Relaxed crystal structures

GaThI (P-3m1), relaxed in r2SCAN+rVV10:
{"group": "P-3m1", "cell": {"a": 4.192, "c": 11.875}, "sites": [["Ga", "2d", "1/3", "2/3", 0.0021], ["Th", "2c", 0, 0, 0.1719], ["I", "2d", "1/3", "2/3", 0.6432]]}
